Relaxed surfaces of Ba2MgAl5Si2 (P-4m2)

Miller indices refer to the conventional cell with roughly a = 4.6 Å, c = 10.8 Å. A slab's termination, or an adsorbate's site, needn't be the most stable one. Unless it was free, the lattice is the bulk crystal's, which may come from another functional.

A (112) slab (20 Al, 8 Ba, 4 Mg and 8 Si atoms), relaxed in r2SCAN:
40
Lattice="6.5147 0 0 0 12.6512 0 0 0 25.5291" pbc="T T F"
Si 4.98 0.067 8.03
Al 4.876 6.252 8.087
Ba 1.653 1.179 8.206
Ba 1.579 7.513 8.304
Mg 3.244 10.772 8.516
Al 0.191 4.396 8.702
Al 3.083 4.39 8.693
Al 6.509 10.774 8.651
Al 4.921 2.417 8.962
Si 4.813 8.687 9.161
Si 1.646 11.298 10.723
Al 1.639 4.987 10.853
Al 3.361 2.923 11.28
Al 6.437 2.927 11.284
Al 3.231 9.233 11.294
Mg 6.474 9.243 11.283
Ba 4.882 12.433 11.349
Ba 4.882 6.101 11.463
Al 1.638 0.95 11.921
Si 1.618 7.26 12.04
Si 4.875 9.656 13.489
Al 4.896 3.315 13.608
Ba 1.625 10.815 14.066
Al 0.103 1.341 14.249
Al 3.179 1.338 14.245
Ba 1.625 4.482 14.181
Mg 3.217 7.672 14.246
Al 6.488 7.682 14.235
Al 4.897 11.929 14.676
Si 4.903 5.618 14.806
Si 1.555 8.228 16.368
Al 1.663 1.847 16.567
Al 3.449 12.52 16.827
Al 6.34 12.525 16.836
Al 3.251 6.141 16.878
Mg 6.501 6.144 17.013
Ba 4.836 9.402 17.225
Ba 4.91 3.086 17.323
Al 1.619 10.664 17.443
Si 1.723 4.197 17.5

A (112) slab with Ba2 beyond the crystal's formula (40 Al, 18 Ba, 8 Mg and 16 Si atoms), relaxed in r2SCAN:
82
Lattice="6.5147 0 0 0 25.3024 0 0 0 29.7901" pbc="T T F"
Ba 5.132 6.398 8.322
Al 4.853 15.554 10.049
Al 4.912 3.069 10.063
Si 4.975 9.272 10.1
Si 4.983 22.066 10.113
Ba 1.662 23.192 10.338
Ba 1.618 10.464 10.421
Ba 1.556 16.827 10.353
Mg 3.243 20.11 10.585
Ba 1.618 4.187 10.674
Al 0.166 13.683 10.689
Al 3.054 13.683 10.68
Al 6.507 20.113 10.717
Al 3.144 1.123 10.838
Al 0.172 1.115 10.852
Mg 3.156 7.455 10.921
Al 4.888 11.7 10.996
Al 0.026 7.44 11.061
Al 4.934 24.402 11.07
Si 4.792 18.001 11.201
Si 4.818 5.393 11.479
Si 1.643 20.617 12.794
Al 1.616 14.255 12.856
Al 1.657 1.623 13.013
Si 1.615 7.972 13.042
Al 3.353 12.233 13.296
Al 6.394 12.235 13.298
Al 3.223 18.55 13.33
Mg 6.466 18.554 13.32
Ba 4.862 15.373 13.448
Ba 4.888 21.734 13.444
Al 3.398 24.885 13.4
Al 6.426 24.89 13.405
Ba 4.889 2.747 13.607
Al 3.24 5.896 13.609
Mg 6.463 5.901 13.617
Ba 4.864 9.142 13.581
Si 1.594 16.539 14.031
Al 1.65 22.915 14.032
Al 1.613 10.328 14.118
Si 1.62 3.896 14.265
Si 4.877 18.962 15.525
Al 4.87 12.529 15.672
Si 4.852 6.319 15.759
Al 4.907 25.244 15.758
Ba 1.607 13.715 16.209
Mg 3.206 16.956 16.173
Al 6.497 16.961 16.181
Ba 1.632 20.11 16.183
Ba 1.63 1.123 16.346
Ba 1.605 7.484 16.342
Al 0.141 23.275 16.391
Al 3.169 23.27 16.385
Mg 3.208 4.303 16.47
Al 6.48 4.307 16.46
Al 0.096 10.625 16.494
Al 3.137 10.622 16.492
Si 4.872 14.886 16.748
Al 4.914 21.234 16.777
Al 4.873 8.602 16.934
Si 4.9 2.24 16.996
Si 1.56 17.464 18.311
Si 1.534 4.856 18.589
Al 3.283 15.417 18.729
Al 1.677 23.758 18.72
Al 1.631 11.157 18.794
Mg 6.413 15.402 18.869
Al 3.43 21.742 18.939
Al 6.402 21.735 18.952
Al 3.249 2.745 19.073
Al 3.423 9.174 19.101
Al 6.311 9.175 19.11
Ba 4.876 18.67 19.116
Mg 6.501 2.747 19.205
Ba 4.814 6.031 19.437
Ba 4.875 12.394 19.369
Ba 4.92 24.968 19.452
Si 1.726 0.792 19.677
Al 1.596 7.303 19.741
Si 1.718 13.585 19.69
Al 1.654 19.789 19.727
Ba 1.875 16.459 21.468

A (112) slab with Ba2 beyond the crystal's formula (20 Al, 10 Ba, 4 Mg and 8 Si atoms), relaxed in r2SCAN:
42
Lattice="6.5147 0 0 0 12.6512 0 0 0 29.7901" pbc="T T F"
Ba 5.128 6.472 8.255
Al 4.89 3.072 9.927
Si 4.976 9.322 10.057
Ba 1.629 10.529 10.4
Ba 1.597 4.198 10.57
Al 0.163 1.106 10.699
Al 3.101 1.117 10.688
Mg 3.145 7.491 10.855
Al 0.032 7.479 10.995
Al 4.903 11.739 10.978
Si 4.806 5.415 11.383
Al 1.631 1.599 12.894
Si 1.613 7.991 12.991
Al 3.392 12.248 13.293
Al 6.381 12.251 13.297
Ba 4.869 2.728 13.47
Al 3.228 5.912 13.508
Mg 6.456 5.912 13.52
Ba 4.87 9.148 13.544
Si 1.596 3.882 14.127
Al 1.625 10.346 14.087
Si 4.854 6.324 15.663
Al 4.883 12.511 15.703
Ba 1.612 1.058 16.246
Mg 3.198 4.294 16.27
Al 6.486 4.294 16.282
Ba 1.611 7.478 16.32
Al 0.135 10.61 16.497
Al 3.123 10.606 16.493
Si 4.871 2.215 16.799
Al 4.888 8.607 16.896
Si 1.549 4.792 18.407
Al 3.29 2.727 18.795
Al 1.645 11.118 18.812
Mg 6.402 2.716 18.935
Al 3.42 9.1 19.091
Al 6.359 9.089 19.102
Ba 4.855 6.008 19.22
Ba 4.886 12.328 19.39
Si 1.718 0.884 19.733
Al 1.632 7.134 19.863
Ba 1.871 3.734 21.535

A (112) slab with Al3Ba2Mg3Si2 beyond the crystal's formula (18 Al, 8 Ba, 6 Mg and 8 Si atoms), relaxed in r2SCAN:
40
Lattice="6.5147 0 0 0 12.6512 0 0 0 25.5291" pbc="T T F"
Si 4.91 0.195 7.985
Ba 1.647 1.252 8.18
Al 4.86 6.233 8.151
Ba 1.605 7.468 8.346
Mg 3.309 10.795 8.49
Mg 6.461 10.778 8.518
Al 0.187 4.406 8.762
Al 3.057 4.401 8.755
Al 4.895 2.46 8.968
Si 4.777 8.626 9.181
Si 1.695 11.27 10.679
Al 1.634 5.001 10.909
Mg 6.491 9.234 11.247
Al 3.362 2.931 11.319
Al 6.447 2.922 11.315
Al 3.243 9.223 11.28
Ba 4.904 12.426 11.311
Ba 4.883 6.11 11.515
Al 1.662 0.932 11.89
Si 1.627 7.27 12.074
Si 4.885 9.646 13.456
Al 4.919 3.333 13.64
Ba 1.625 10.806 14.014
Al 0.105 1.333 14.21
Al 3.19 1.342 14.214
Ba 1.646 4.489 14.218
Al 6.5 7.693 14.25
Mg 3.234 7.682 14.283
Al 4.891 11.915 14.62
Si 4.952 5.645 14.85
Si 1.52 8.289 16.348
Al 1.637 1.804 16.562
Al 3.444 12.509 16.767
Al 6.314 12.515 16.774
Mg 0.052 6.121 17.039
Mg 3.204 6.138 17.011
Ba 4.862 9.448 17.183
Ba 4.904 3.012 17.35
Al 1.602 10.683 17.378
Si 1.653 4.069 17.544

A (112) slab with Al8Ba4Si2 beyond the crystal's formula (38 Al, 16 Ba, 6 Mg and 14 Si atoms), relaxed in r2SCAN:
74
Lattice="6.5147 0 0 0 25.3024 0 0 0 25.5291" pbc="T T F"
Si 4.966 0.102 8.007
Ba 1.639 1.208 8.178
Al 4.885 18.85 8.166
Al 4.821 6.353 8.296
Ba 1.586 20.193 8.43
Ba 1.691 13.848 8.489
Mg 3.257 23.445 8.511
Ba 1.558 7.779 8.564
Al 3.021 4.436 8.656
Al 0.197 4.459 8.651
Al 6.473 23.457 8.662
Al 4.904 2.471 8.925
Al 0.254 17.057 8.864
Al 3.043 17.062 8.861
Al 4.919 15.164 9.05
Si 4.821 21.359 9.166
Si 4.756 8.611 9.337
Si 1.747 11.22 10.715
Si 1.631 23.985 10.674
Al 1.611 4.993 10.862
Ba 4.947 12.222 10.95
Al 1.658 17.662 11.056
Al 3.35 2.938 11.243
Al 6.402 2.944 11.258
Al 3.236 9.187 11.323
Mg 6.513 9.224 11.278
Al 3.244 21.92 11.301
Mg 6.469 21.924 11.278
Ba 4.867 25.124 11.336
Al 6.489 15.545 11.391
Al 3.379 15.559 11.402
Ba 4.907 18.744 11.498
Ba 4.867 6.07 11.556
Al 1.619 0.987 11.891
Al 1.697 13.484 11.906
Si 1.599 7.211 12.114
Si 1.635 19.981 12.074
Si 4.856 22.356 13.415
Si 4.893 9.586 13.455
Al 4.877 3.277 13.639
Al 4.954 16.083 13.623
Ba 1.65 10.823 14.031
Ba 1.609 23.497 13.973
Al 0.122 14.008 14.127
Al 3.232 14.022 14.139
Ba 1.61 4.443 14.193
Al 6.501 7.646 14.228
Al 6.494 20.38 14.206
Al 0.093 1.326 14.286
Al 3.144 1.32 14.271
Mg 3.212 7.643 14.251
Mg 3.256 20.343 14.252
Al 4.916 11.905 14.473
Ba 1.69 17.345 14.579
Al 4.868 24.574 14.667
Si 5.005 18.347 14.814
Si 4.889 5.581 14.855
Si 1.499 20.956 16.193
Si 1.564 8.207 16.363
Al 1.662 14.403 16.479
Al 1.647 1.793 16.604
Al 3.511 12.51 16.665
Al 6.301 12.505 16.668
Al 3.216 6.11 16.867
Al 3.454 25.108 16.879
Al 6.279 25.13 16.873
Mg 0 6.122 17.018
Ba 4.948 15.719 17.041
Ba 4.816 21.788 16.966
Ba 4.844 9.374 17.099
Al 1.563 23.213 17.233
Ba 4.896 3.056 17.351
Al 1.628 10.716 17.363
Si 1.708 4.162 17.522

A (112) slab with Al8Ba4Si2 beyond the crystal's formula (23 Al, 10 Ba, 3 Mg and 8 Si atoms), relaxed in r2SCAN:
44
Lattice="6.5147 0 0 0 12.6512 0 0 0 28.2957" pbc="T T F"
Al 1.555 4.643 8.259
Ba 4.913 12.157 8.457
Ba 4.821 6.096 8.579
Al 3.486 2.788 8.672
Al 6.229 2.776 8.663
Al 1.628 0.887 8.984
Si 1.493 6.876 9.362
Si 5.007 9.564 10.681
Al 4.885 3.299 10.915
Ba 1.673 10.608 11.063
Al 0.114 1.228 11.289
Al 3.17 1.223 11.291
Al 6.506 7.544 11.317
Mg 3.251 7.579 11.257
Ba 1.63 4.311 11.52
Al 4.928 11.823 11.88
Si 4.858 5.549 12.099
Si 1.658 7.988 13.429
Al 1.653 1.611 13.624
Mg 0.019 5.942 14.148
Al 3.272 5.942 14.148
Ba 4.908 9.116 14.058
Al 3.379 12.267 14.148
Al 6.451 12.267 14.148
Ba 4.908 2.767 14.238
Al 1.653 10.273 14.672
Si 1.658 3.896 14.866
Si 4.858 6.335 16.197
Al 4.928 0.06 16.416
Ba 1.63 7.572 16.775
Mg 3.251 4.304 17.038
Al 6.506 4.339 16.978
Al 0.114 10.655 17.006
Al 3.17 10.66 17.005
Ba 1.673 1.276 17.233
Al 4.885 8.585 17.381
Si 5.007 2.319 17.614
Si 1.493 5.008 18.934
Al 1.628 10.997 19.312
Al 3.486 9.096 19.624
Al 6.229 9.108 19.633
Ba 4.821 5.787 19.717
Ba 4.913 12.377 19.838
Al 1.555 7.241 20.037

A (112) slab with Al12Ba4Si4 beyond the crystal's formula (22 Al, 8 Ba, 2 Mg and 8 Si atoms), relaxed in r2SCAN:
40
Lattice="6.5147 0 0 0 12.6512 0 0 0 25.5291" pbc="T T F"
Al 4.867 6.306 7.962
Si 4.912 12.647 8.05
Ba 1.638 1.15 8.233
Ba 1.603 7.591 8.274
Al 0.169 4.422 8.63
Al 3.075 4.425 8.63
Al 0.016 10.799 8.721
Al 3.261 10.831 8.727
Al 4.894 2.427 8.935
Si 4.786 8.8 9.173
Al 1.633 4.995 10.79
Si 1.69 11.325 10.76
Al 3.371 2.95 11.231
Al 6.432 2.944 11.225
Al 3.254 9.266 11.347
Mg 6.483 9.265 11.318
Ba 4.875 6.11 11.401
Ba 4.902 12.469 11.409
Al 1.655 0.996 11.949
Si 1.627 7.26 12.009
Si 4.884 9.655 13.52
Al 4.912 3.269 13.58
Ba 1.645 4.447 14.12
Ba 1.618 10.805 14.128
Al 6.511 7.65 14.182
Mg 3.226 7.65 14.211
Al 0.114 1.315 14.298
Al 3.174 1.321 14.305
Al 4.89 11.921 14.74
Si 4.947 5.59 14.769
Si 1.528 8.115 16.356
Al 1.636 1.837 16.594
Al 0.004 6.084 16.802
Al 3.273 6.116 16.808
Al 3.427 12.493 16.899
Al 6.333 12.491 16.899
Ba 4.896 3.114 17.296
Ba 4.86 9.325 17.255
Si 1.654 4.268 17.479
Al 1.61 10.609 17.567

A (112) slab with Al8Ba8 beyond the crystal's formula (38 Al, 20 Ba, 6 Mg and 12 Si atoms), relaxed in r2SCAN:
76
Lattice="6.5147 0 0 0 25.3024 0 0 0 29.7901" pbc="T T F"
Ba 4.942 12.261 8.078
Ba 5.118 6.37 8.388
Al 4.946 15.386 9.692
Al 4.888 3.065 10.135
Si 4.961 9.294 10.097
Ba 1.751 16.836 10.426
Al 0.167 13.573 10.609
Al 3.135 13.578 10.601
Ba 1.653 23.246 10.632
Ba 1.598 4.191 10.716
Ba 1.621 10.386 10.661
Al 3.082 1.15 10.944
Al 0.182 1.144 10.951
Mg 3.136 7.427 10.983
Al 0.014 7.402 11.122
Al 4.899 24.49 11.132
Al 4.89 11.569 11.255
Si 4.801 5.41 11.572
Al 1.631 14.224 12.726
Si 1.689 20.544 12.763
Si 1.594 7.926 13.128
Al 1.633 1.627 13.153
Ba 4.882 21.632 13.19
Ba 4.859 15.356 13.271
Mg 6.445 18.589 13.315
Al 3.28 12.2 13.362
Al 6.477 12.21 13.365
Al 3.217 18.566 13.412
Al 3.387 24.873 13.47
Al 6.412 24.871 13.47
Ba 4.875 2.693 13.607
Al 3.205 5.889 13.693
Mg 6.422 5.887 13.716
Ba 4.855 9.082 13.676
Si 1.558 16.533 13.904
Al 1.647 22.842 14.011
Al 1.611 10.228 14.232
Si 1.607 3.908 14.277
Si 4.864 18.949 15.513
Al 4.868 12.629 15.558
Al 4.904 0.016 15.779
Si 4.815 6.324 15.886
Ba 1.598 13.775 16.114
Mg 3.164 16.971 16.074
Al 6.463 16.969 16.097
Ba 1.617 20.165 16.183
Al 0.129 23.286 16.32
Al 3.154 23.289 16.32
Al 6.474 4.292 16.378
Al 3.22 10.648 16.425
Al 0.023 10.657 16.428
Mg 3.188 4.268 16.475
Ba 1.601 7.501 16.519
Ba 1.625 1.225 16.6
Al 4.89 21.23 16.637
Si 4.852 14.931 16.662
Si 4.946 2.314 17.027
Al 4.888 8.633 17.064
Si 1.543 17.447 18.218
Al 1.633 11.289 18.535
Al 3.272 15.455 18.668
Al 1.641 23.67 18.658
Mg 6.393 15.431 18.807
Al 3.44 21.713 18.839
Al 6.339 21.708 18.846
Ba 4.878 12.471 19.129
Ba 4.855 18.666 19.075
Al 3.424 9.285 19.182
Al 6.392 9.279 19.189
Ba 4.91 24.914 19.158
Ba 5.008 6.022 19.364
Si 1.704 13.564 19.693
Al 1.631 19.792 19.656
Al 1.689 7.471 20.098
Ba 1.86 16.487 21.403
Ba 1.685 10.596 21.712

A (112) slab with Al8Ba6Si2 beyond the crystal's formula (23 Al, 12 Ba, 3 Mg and 8 Si atoms), relaxed in r2SCAN:
46
Lattice="6.5147 0 0 0 12.6512 0 0 0 32.5248" pbc="T T F"
Ba 1.63 2.358 8.15
Al 1.545 4.855 10.238
Ba 4.924 12.186 10.65
Ba 4.802 6.195 10.708
Al 3.477 2.863 10.835
Al 6.255 2.851 10.821
Al 1.638 0.892 11.141
Si 1.477 7 11.49
Si 5.009 9.553 12.803
Al 4.884 3.349 13.002
Ba 1.671 10.613 13.237
Al 0.059 1.235 13.417
Al 3.237 1.226 13.416
Mg 3.235 7.597 13.418
Al 0.001 7.551 13.484
Ba 1.624 4.31 13.554
Al 4.931 11.797 14.026
Si 4.852 5.573 14.211
Si 1.658 7.995 15.599
Al 1.656 1.612 15.676
Ba 4.909 9.119 16.197
Ba 4.909 2.764 16.328
Mg 0.026 5.942 16.262
Al 3.253 5.942 16.262
Al 3.383 12.267 16.262
Al 6.458 12.267 16.262
Al 1.656 10.272 16.849
Si 1.658 3.888 16.926
Si 4.852 6.311 18.314
Al 4.931 0.087 18.499
Al 0.001 4.332 19.041
Ba 1.624 7.574 18.971
Mg 3.235 4.287 19.107
Al 0.059 10.649 19.108
Al 3.237 10.658 19.109
Ba 1.671 1.271 19.288
Al 4.884 8.535 19.523
Si 5.009 2.331 19.722
Si 1.477 4.884 21.035
Al 1.638 10.992 21.384
Al 3.477 9.021 21.69
Al 6.255 9.033 21.704
Ba 4.802 5.689 21.817
Ba 4.924 12.349 21.875
Al 1.545 7.029 22.286
Ba 1.63 9.525 24.375

A (112) slab with Al3Ba2MgSi4 beyond the crystal's formula (18 Al, 8 Ba, 4 Mg and 10 Si atoms), relaxed in r2SCAN:
40
Lattice="6.5147 0 0 0 12.6512 0 0 0 25.5291" pbc="T T F"
Si 4.994 0.058 7.994
Si 4.874 6.378 8.105
Ba 1.659 1.25 8.227
Ba 1.576 7.487 8.211
Mg 3.239 10.774 8.486
Al 0.021 10.777 8.615
Al 0.01 4.495 8.741
Al 3.262 4.498 8.729
Al 4.923 2.383 8.978
Si 4.778 8.653 9.16
Si 1.653 11.306 10.686
Al 1.642 5.022 10.801
Al 3.361 2.957 11.268
Al 6.442 2.962 11.272
Al 3.219 9.222 11.289
Mg 6.476 9.244 11.26
Ba 4.885 12.444 11.352
Ba 4.876 6.126 11.483
Al 1.64 0.953 11.936
Si 1.613 7.26 12.051
Si 4.871 9.656 13.479
Al 4.898 3.311 13.593
Ba 1.619 10.79 14.046
Ba 1.628 4.472 14.177
Al 6.476 7.693 14.24
Al 0.103 1.307 14.261
Al 3.184 1.302 14.257
Mg 3.219 7.672 14.27
Al 4.9 11.894 14.728
Si 4.91 5.609 14.843
Si 1.521 8.263 16.369
Al 1.665 1.882 16.551
Al 0.005 12.418 16.8
Al 3.267 12.421 16.789
Al 3.279 6.139 16.914
Mg 6.497 6.142 17.043
Ba 4.916 3.014 17.302
Ba 4.833 9.429 17.318
Si 1.617 10.537 17.425
Si 1.737 4.207 17.536

A (112) slab with AlBa2Mg5Si2 beyond the crystal's formula (16 Al, 8 Ba, 8 Mg and 8 Si atoms), relaxed in r2SCAN:
40
Lattice="6.5147 0 0 0 12.6512 0 0 0 25.5291" pbc="T T F"
Si 4.906 0.217 7.982
Mg 4.861 6.181 8.026
Ba 1.645 1.211 8.151
Mg 3.329 10.837 8.547
Ba 1.604 7.551 8.571
Mg 6.435 10.817 8.575
Al 0.294 4.326 8.731
Al 2.955 4.319 8.733
Al 4.895 2.488 8.954
Si 4.781 8.696 9.244
Si 1.698 11.279 10.723
Al 1.634 4.97 10.907
Al 3.365 2.922 11.299
Al 6.44 2.915 11.294
Al 3.259 9.25 11.33
Mg 6.486 9.257 11.304
Ba 4.904 12.438 11.327
Ba 4.885 6.077 11.438
Al 1.658 0.945 11.909
Si 1.621 7.257 12.056
Si 4.878 9.659 13.473
Al 4.916 3.319 13.621
Ba 1.627 10.838 14.092
Al 0.108 1.342 14.23
Al 3.183 1.35 14.236
Ba 1.647 4.477 14.202
Al 0.002 7.665 14.199
Mg 3.229 7.658 14.225
Al 4.891 11.945 14.622
Si 4.955 5.636 14.806
Si 1.524 8.219 16.285
Al 1.637 1.777 16.575
Al 3.551 12.589 16.798
Al 6.212 12.596 16.796
Mg 0.072 6.078 16.982
Mg 3.177 6.099 16.954
Ba 4.861 9.364 16.959
Ba 4.902 3.053 17.378
Si 1.649 4.047 17.547
Mg 1.604 10.735 17.504

A (112) slab with Al6Ba4 beyond the crystal's formula (21 Al, 10 Ba, 3 Mg and 6 Si atoms), relaxed in r2SCAN:
40
Lattice="6.5147 0 0 0 12.6512 0 0 0 26.9978" pbc="T T F"
Ba 4.915 12.103 7.857
Al 3.474 2.699 8.054
Al 6.325 2.697 8.061
Ba 5.048 6.004 8.1
Al 1.649 0.754 8.325
Si 4.953 9.461 10.063
Al 4.882 3.33 10.176
Al 0.016 1.197 10.553
Al 3.246 1.197 10.56
Ba 1.616 4.301 10.578
Ba 1.616 10.624 10.582
Mg 3.132 7.599 10.778
Al 0.026 7.561 10.872
Al 4.893 11.772 11.274
Si 4.803 5.582 11.399
Al 1.622 1.605 12.773
Si 1.614 8.014 12.986
Ba 4.864 2.757 13.487
Al 3.184 5.942 13.499
Mg 6.491 5.942 13.499
Ba 4.864 9.127 13.511
Al 3.309 12.267 13.499
Al 6.46 12.267 13.499
Si 1.614 3.87 14.012
Al 1.622 10.279 14.225
Si 4.803 6.302 15.599
Al 4.893 0.111 15.723
Al 0.026 4.323 16.126
Mg 3.132 4.285 16.22
Ba 1.616 1.259 16.416
Ba 1.616 7.582 16.42
Al 0.016 10.687 16.445
Al 3.246 10.686 16.438
Al 4.882 8.554 16.822
Si 4.953 2.422 16.935
Al 1.649 11.129 18.673
Ba 5.048 5.879 18.898
Al 3.474 9.185 18.944
Al 6.325 9.186 18.936
Ba 4.915 12.432 19.14

A (112) slab with Ba4Mg2Si2 beyond the crystal's formula (15 Al, 10 Ba, 5 Mg and 8 Si atoms), relaxed in r2SCAN:
38
Lattice="6.5147 0 0 0 12.6512 0 0 0 26.9978" pbc="T T F"
Mg 0.234 9.242 7.891
Ba 4.705 6.054 8.025
Ba 4.957 12.562 8.118
Si 1.372 6.992 8.682
Al 4.88 3.05 10.009
Si 5.001 9.579 10.071
Ba 1.59 4.253 10.561
Mg 3.162 7.583 10.639
Ba 1.715 10.648 10.616
Al 6.511 7.544 10.697
Al 0.184 1.134 10.823
Al 3.123 1.14 10.819
Al 4.931 11.793 11.313
Si 4.789 5.472 11.355
Si 1.629 7.95 12.856
Al 1.649 1.661 12.991
Ba 4.906 2.814 13.524
Al 3.218 5.942 13.499
Mg 6.461 5.942 13.499
Ba 4.906 9.07 13.474
Al 3.346 12.267 13.499
Al 6.506 12.267 13.499
Al 1.649 10.223 14.007
Si 1.629 3.933 14.142
Si 4.789 6.411 15.642
Al 4.931 0.091 15.685
Al 0.184 10.75 16.175
Al 3.123 10.744 16.179
Al 6.511 4.339 16.301
Ba 1.715 1.236 16.381
Mg 3.162 4.301 16.358
Ba 1.59 7.631 16.436
Si 5.001 2.305 16.927
Al 4.88 8.834 16.989
Si 1.372 4.891 18.316
Ba 4.957 11.973 18.88
Ba 4.705 5.83 18.973
Mg 0.234 2.641 19.106

A (112) slab with Al8Ba4 beyond the crystal's formula (23 Al, 10 Ba, 3 Mg and 6 Si atoms), relaxed in r2SCAN:
42
Lattice="6.5147 0 0 0 12.6512 0 0 0 28.2957" pbc="T T F"
Al 1.66 4.076 7.792
Ba 4.921 12.065 8.484
Ba 5.017 5.901 8.58
Al 3.601 2.65 8.736
Al 6.22 2.652 8.767
Al 1.652 0.854 8.881
Si 4.953 9.48 10.694
Al 4.883 3.312 10.911
Al 0.055 1.202 11.219
Al 3.213 1.204 11.212
Ba 1.62 10.654 11.229
Ba 1.609 4.322 11.307
Mg 3.135 7.601 11.366
Al 0.01 7.565 11.47
Al 4.893 11.801 11.873
Si 4.797 5.596 12.038
Al 1.623 1.586 13.481
Si 1.606 8.015 13.598
Al 3.196 5.942 14.148
Mg 6.473 5.942 14.148
Ba 4.865 9.137 14.12
Al 3.364 12.267 14.148
Al 6.41 12.267 14.148
Ba 4.865 2.747 14.176
Si 1.606 3.868 14.698
Al 1.623 10.298 14.815
Si 4.797 6.287 16.258
Al 4.893 0.083 16.423
Al 0.01 4.319 16.826
Mg 3.135 4.282 16.929
Ba 1.609 7.562 16.989
Ba 1.62 1.23 17.067
Al 0.055 10.682 17.077
Al 3.213 10.68 17.083
Al 4.883 8.571 17.384
Si 4.953 2.403 17.602
Al 1.652 11.03 19.414
Al 6.22 9.231 19.529
Al 3.601 9.234 19.56
Ba 5.017 5.982 19.716
Ba 4.921 12.47 19.811
Al 1.66 7.808 20.504

A (112) slab with Al8Ba6 beyond the crystal's formula (23 Al, 12 Ba, 3 Mg and 6 Si atoms), relaxed in r2SCAN:
44
Lattice="6.5147 0 0 0 12.6512 0 0 0 32.5248" pbc="T T F"
Ba 1.634 2.236 8.04
Al 4.892 2.634 8.759
Ba 4.909 12.175 10.591
Ba 5.017 5.953 10.745
Al 3.307 2.834 10.85
Al 6.473 2.806 10.861
Al 1.644 0.727 11.191
Si 4.959 9.488 12.821
Al 4.88 3.365 12.891
Al 3.277 1.212 13.346
Al 6.503 1.213 13.349
Ba 1.609 4.355 13.423
Ba 1.62 10.633 13.406
Mg 3.155 7.613 13.517
Al 0.011 7.567 13.597
Al 4.897 11.756 14.048
Si 4.808 5.591 14.155
Al 1.628 1.635 15.532
Si 1.618 8.005 15.725
Ba 4.873 2.744 16.233
Al 3.216 5.942 16.262
Mg 6.476 5.942 16.262
Ba 4.873 9.14 16.292
Al 3.297 12.267 16.262
Al 6.481 12.267 16.262
Si 1.618 3.879 16.8
Al 1.628 10.249 16.993
Si 4.808 6.292 18.37
Al 4.897 0.127 18.476
Al 0.011 4.317 18.927
Mg 3.155 4.271 19.008
Ba 1.62 1.25 19.119
Ba 1.609 7.529 19.101
Al 3.277 10.671 19.178
Al 6.503 10.671 19.176
Al 4.88 8.519 19.634
Si 4.959 2.395 19.704
Al 1.644 11.156 21.334
Al 3.307 9.05 21.675
Al 6.473 9.077 21.663
Ba 5.017 5.931 21.779
Ba 4.909 12.36 21.934
Al 4.892 9.25 23.766
Ba 1.634 9.647 24.485

A (112) slab with Al2Ba6Mg2Si4 beyond the crystal's formula (17 Al, 12 Ba, 5 Mg and 10 Si atoms), relaxed in r2SCAN:
44
Lattice="6.5147 0 0 0 12.6512 0 0 0 32.5823" pbc="T T F"
Ba 4.863 6.836 8.181
Si 1.517 7.212 8.875
Ba 1.609 4.298 10.626
Ba 1.478 10.659 10.759
Al 0.045 7.487 10.915
Mg 3.209 7.512 10.878
Si 4.871 5.453 11.394
Al 1.66 1.345 12.738
Si 1.641 7.957 12.959
Ba 4.9 2.584 13.364
Mg 0.006 5.829 13.504
Al 3.284 5.843 13.501
Ba 4.913 8.993 13.503
Al 3.465 12.141 13.527
Al 6.352 12.156 13.558
Si 1.651 3.779 14.086
Al 1.648 10.232 14.108
Si 4.91 6.263 15.658
Al 4.903 12.631 15.748
Ba 1.65 1.101 16.278
Al 0.029 4.264 16.291
Mg 3.23 4.264 16.291
Ba 1.65 7.428 16.304
Al 0.067 10.59 16.291
Al 3.228 10.59 16.291
Al 4.903 8.549 16.835
Si 4.91 2.266 16.925
Si 1.651 4.749 18.496
Al 1.648 10.948 18.474
Al 6.352 9.024 19.025
Mg 0.006 2.7 19.078
Al 3.284 2.686 19.081
Al 3.465 9.039 19.055
Ba 4.913 12.187 19.08
Ba 4.9 5.945 19.218
Si 1.641 0.572 19.624
Al 1.66 7.184 19.844
Si 4.871 3.076 21.188
Al 0.045 1.042 21.668
Mg 3.209 1.017 21.704
Ba 1.478 10.521 21.823
Ba 1.609 4.231 21.956
Si 1.517 1.317 23.707
Ba 4.863 1.693 24.401
